Relaxed surfaces of WCr2O6 (P42/mnm)

Miller indices refer to the conventional cell with roughly a = 4.6 Å, c = 8.9 Å. A slab's termination, or an adsorbate's site, needn't be the most stable one. Unless it was free, the lattice is the bulk crystal's, which may come from another functional.

A (110) slab (16 Cr, 48 O and 8 W atoms), relaxed in r2SCAN+U:
72
Lattice="6.4874 0 0 0 8.8921 0 0 0 28.3497" pbc="T T F"
O 0 0 7.332
O 3.244 2.967 8.068
O 3.244 5.925 8.068
W 0 0 9.04
W 3.244 4.446 9.081
O 1.266 4.446 9.178
O 5.221 4.446 9.178
O 1.285 1.454 9.26
O 5.202 1.454 9.26
O 1.285 7.438 9.26
O 5.202 7.438 9.26
Cr 0 2.97 9.431
Cr 0 5.922 9.431
Cr 3.244 1.59 9.467
Cr 3.244 7.302 9.467
O 3.244 0 10.575
O 3.244 3.083 10.589
O 3.244 5.809 10.588
O 0 0 11.232
O 0 3.034 11.294
O 0 5.858 11.294
Cr 0 1.427 12.487
O 1.983 1.427 12.527
O 4.504 1.427 12.527
Cr 3.244 2.984 12.523
Cr 3.244 5.908 12.523
Cr 0 7.465 12.487
O 1.983 7.465 12.527
O 4.504 7.465 12.527
W 3.244 0 12.578
O 1.933 4.446 12.588
O 4.554 4.446 12.588
W 0 4.446 12.654
O 0 2.998 13.82
O 0 5.894 13.82
O 0 0 13.857
O 3.244 0 14.493
O 3.244 2.998 14.53
O 3.244 5.894 14.53
W 3.244 4.446 15.696
W 0 0 15.772
O 1.26 1.427 15.823
O 5.227 1.427 15.823
Cr 0 2.984 15.827
O 1.311 4.446 15.762
O 5.177 4.446 15.762
Cr 0 5.908 15.827
O 1.26 7.465 15.823
O 5.227 7.465 15.823
Cr 3.244 1.427 15.863
Cr 3.244 7.465 15.863
O 3.244 0 17.118
O 3.244 3.034 17.056
O 3.244 5.858 17.056
O 0 0 17.775
O 0 3.083 17.761
O 0 5.809 17.761
Cr 0 1.59 18.883
Cr 3.244 2.97 18.919
Cr 3.244 5.922 18.919
Cr 0 7.302 18.883
O 1.958 1.454 19.09
O 4.529 1.454 19.09
O 1.958 7.438 19.09
O 4.529 7.438 19.09
O 1.978 4.446 19.172
O 4.51 4.446 19.172
W 3.244 0 19.309
W 0 4.446 19.269
O 0 2.967 20.282
O 0 5.925 20.282
O 3.244 0 21.018

A (110) slab (16 Cr, 48 O and 8 W atoms), relaxed in r2SCAN+U:
72
Lattice="6.4874 0 0 0 8.8921 0 0 0 27.0797" pbc="T T F"
O 0 0 7.396
O 0 3.009 7.364
O 0 5.883 7.364
W 0 4.446 8.448
Cr 0 1.427 8.531
O 2.007 4.446 8.534
O 4.48 4.446 8.534
Cr 0 7.465 8.531
O 2.02 1.392 8.56
O 4.467 1.392 8.56
O 2.02 7.501 8.56
O 4.467 7.501 8.56
Cr 3.244 2.986 8.78
Cr 3.244 5.906 8.78
W 3.244 0 8.902
O 0 3.048 9.881
O 0 5.844 9.881
O 0 0 9.962
O 3.244 0 10.699
O 3.244 3.002 10.671
O 3.244 5.89 10.671
W 0 0 11.837
Cr 0 2.989 11.784
Cr 0 5.903 11.784
O 1.273 1.43 11.903
O 5.214 1.43 11.903
O 1.323 4.446 11.885
O 5.165 4.446 11.885
O 1.273 7.462 11.903
O 5.214 7.462 11.903
Cr 3.244 1.494 12.012
W 3.244 4.446 11.991
Cr 3.244 7.398 12.012
O 3.244 3.034 13.228
O 3.244 5.859 13.228
O 3.244 0 13.256
O 0 0 13.823
O 0 3.034 13.852
O 0 5.859 13.852
Cr 0 1.494 15.068
W 0 4.446 15.089
Cr 0 7.398 15.068
W 3.244 0 15.243
O 1.971 1.43 15.176
O 4.517 1.43 15.176
O 1.921 4.446 15.195
O 4.567 4.446 15.195
O 1.971 7.462 15.176
O 4.517 7.462 15.176
Cr 3.244 2.989 15.295
Cr 3.244 5.903 15.295
O 0 0 16.381
O 0 3.002 16.409
O 0 5.89 16.409
O 3.244 0 17.118
O 3.244 3.048 17.198
O 3.244 5.844 17.198
W 0 0 18.177
Cr 0 2.986 18.3
Cr 0 5.906 18.3
O 1.224 1.392 18.52
Cr 3.244 1.427 18.549
O 5.264 1.392 18.52
O 1.236 4.446 18.545
O 5.251 4.446 18.545
O 1.224 7.501 18.52
Cr 3.244 7.465 18.549
O 5.264 7.501 18.52
W 3.244 4.446 18.631
O 3.244 0 19.684
O 3.244 3.009 19.716
O 3.244 5.883 19.716

A (100) slab (12 Cr, 36 O and 6 W atoms), relaxed in r2SCAN+U:
54
Lattice="4.5873 0 0 0 8.8921 0 0 0 28.0527" pbc="T T F"
O 1.651 0 7.337
O 1.609 3.051 7.312
O 1.609 5.841 7.312
Cr 2.25 1.432 8.299
W 2.088 4.446 8.349
Cr 2.25 7.46 8.3
O 3.282 3.064 9.093
O 3.282 5.828 9.093
O 3.282 0 9.173
O 0.916 1.442 9.703
O 0.881 4.446 9.699
O 0.916 7.45 9.703
W 4.582 0 10.571
Cr 4.512 2.963 10.578
Cr 4.512 5.929 10.578
O 3.645 1.417 11.452
O 3.593 4.446 11.481
O 3.645 7.475 11.452
O 1.334 0 11.971
O 1.34 3.018 12.001
O 1.34 5.874 12.001
Cr 2.259 1.468 12.882
W 2.243 4.446 12.875
Cr 2.26 7.424 12.882
O 3.191 0 13.786
O 3.166 3.023 13.762
O 3.166 5.869 13.762
O 0.873 1.423 14.291
O 0.897 4.446 14.267
O 0.873 7.469 14.29
W 4.536 0 15.178
Cr 4.553 2.978 15.171
Cr 4.553 5.914 15.171
O 3.633 1.428 16.052
O 3.628 4.446 16.082
O 3.633 7.464 16.052
O 1.299 0 16.572
O 1.352 3.029 16.601
O 1.352 5.863 16.601
Cr 2.218 1.483 17.475
W 2.288 4.446 17.482
Cr 2.218 7.409 17.475
O 3.21 3.004 18.35
O 3.21 5.888 18.35
O 3.174 0 18.354
O 0.988 4.446 18.879
O 0.988 1.382 18.96
O 0.988 7.51 18.96
W 4.382 0 19.704
Cr 4.544 3.014 19.753
Cr 4.544 5.878 19.753
O 3.903 1.395 20.741
O 3.944 4.446 20.716
O 3.902 7.497 20.741

A (001) slab (8 Cr, 24 O and 4 W atoms), relaxed in r2SCAN+U:
36
Lattice="4.5873 0 0 0 4.5873 0 0 0 31.0109" pbc="T T F"
O 3.637 0.95 7.447
O 0.95 3.637 7.447
Cr 2.294 2.294 7.568
W 0 0 8.727
O 1.374 1.374 8.858
O 3.214 3.214 8.858
O 3.706 0.882 10.241
O 0.882 3.706 10.241
Cr 2.294 2.294 10.353
Cr 0 0 11.78
O 1.4 1.4 11.859
O 3.188 3.188 11.859
O 3.664 0.924 13.277
W 2.294 2.294 13.298
O 0.924 3.664 13.277
Cr 0 0 14.737
O 1.397 1.397 14.714
O 3.19 3.19 14.714
O 3.69 0.897 16.297
Cr 2.294 2.294 16.274
O 0.897 3.69 16.297
W 0 0 17.713
O 1.37 1.37 17.734
O 3.217 3.217 17.734
O 3.693 0.894 19.152
Cr 2.294 2.294 19.231
O 0.894 3.693 19.152
Cr 0 0 20.658
O 1.412 1.412 20.77
O 3.175 3.175 20.77
O 3.667 0.92 22.153
O 0.92 3.667 22.153
W 2.294 2.294 22.284
Cr 0 0 23.443
O 1.344 1.344 23.564
O 3.244 3.244 23.564

A (211) slab (24 Cr, 72 O and 12 W atoms), relaxed in r2SCAN+U:
108
Lattice="10.0056 0 0 4.2062 9.3553 0 0 0 27.7175" pbc="T T F"
O 6.174 7.702 7.414
O 8.606 1.915 7.886
O 8.916 6.726 7.954
O 6.724 5.137 8.087
Cr 7.55 3.553 8.408
Cr 4.594 8.142 8.414
W 7.269 6.858 8.621
O 0.927 0.584 8.668
O 11.515 5.498 8.71
O 9.299 3.994 8.921
W 9.957 2.19 9.062
O 12.865 8.397 9.118
O 4.155 4.207 9.33
O 1.705 2.81 9.356
O 7.796 8.743 9.35
Cr 9.873 5.819 9.474
Cr 2.656 1.014 9.644
O 5.45 7.202 9.711
O 6.706 3.022 9.979
O 4.402 1.642 10.129
Cr 2.333 4.632 10.07
O 10.423 7.573 10.144
O 7.954 6.145 10.287
Cr 9.41 9.239 10.321
O 9.343 1.81 10.695
W 4.915 3.477 10.772
O 2.972 6.345 10.847
W 12.148 8.049 10.772
O 7.031 0.415 10.906
O 10.646 4.884 11.048
O 2.027 0.659 11.391
O 5.644 5.117 11.418
Cr 4.772 6.896 11.494
Cr 7.555 2.17 11.6
O 13.796 8.633 11.611
O 3.333 3.632 11.707
O 8.77 8.88 12.037
O 8.327 3.936 12.114
Cr 7.387 5.717 12.092
Cr 10.25 0.985 12.287
O 5.827 2.534 12.323
O 6.485 7.461 12.261
O 11.484 7.675 12.651
O 10.859 2.787 12.793
W 10.022 4.517 12.806
O 9.154 6.207 12.892
W 7.096 9.157 12.95
O 8.514 1.332 13.097
O 4.151 6.467 13.349
O 3.514 1.54 13.488
Cr 9.794 7.974 13.539
Cr 2.64 3.296 13.561
O 11.69 5.055 13.553
O 1.209 0.127 13.755
O 6.694 5.317 13.962
O 6.219 0.389 14.164
Cr 5.264 2.148 14.156
O 4.39 3.905 14.229
Cr 12.321 6.826 14.178
O 7.959 8.333 14.368
O 9.395 4.112 14.621
W 5.014 5.642 14.767
O 12.961 8.592 14.825
W 7.887 0.927 14.911
O 7.05 2.657 14.924
O 10.631 7.125 15.066
O 2.077 2.91 15.394
Cr 7.659 4.459 15.429
O 5.625 7.339 15.456
O 9.582 1.508 15.603
Cr 4.723 9.083 15.624
O 3.34 5.919 15.68
O 4.571 1.813 16.01
Cr 10.354 3.274 16.117
O 8.319 6.167 16.106
Cr 7.338 7.903 16.223
O 2.26 0.328 16.299
O 5.877 4.786 16.326
O 7.263 0.56 16.669
O 10.879 5.029 16.811
W 2.989 1.967 16.945
W 9.968 6.751 16.945
O 9.138 8.455 16.87
O 8.566 3.634 17.022
Cr 2.7 5.56 17.396
O 4.156 8.654 17.43
Cr 5.57 0.813 17.646
O 3.501 3.803 17.588
O 11.692 7.227 17.573
O 1.197 2.423 17.739
O 6.66 7.598 18.006
Cr 5.247 4.431 18.073
Cr 12.242 8.981 18.243
O 3.748 1.237 18.387
O 6.199 2.635 18.361
O 4.314 6.057 18.367
O 9.25 6.403 18.599
W 7.952 3.254 18.655
O 8.61 1.451 18.796
O 6.977 4.861 19.049
O 10.6 9.302 19.007
W 4.841 7.941 19.096
Cr 10.359 1.891 19.309
Cr 7.516 6.658 19.302
O 1.18 0.307 19.63
O 9.303 3.529 19.832
O 13.199 8.073 19.763
O 5.936 7.098 20.303
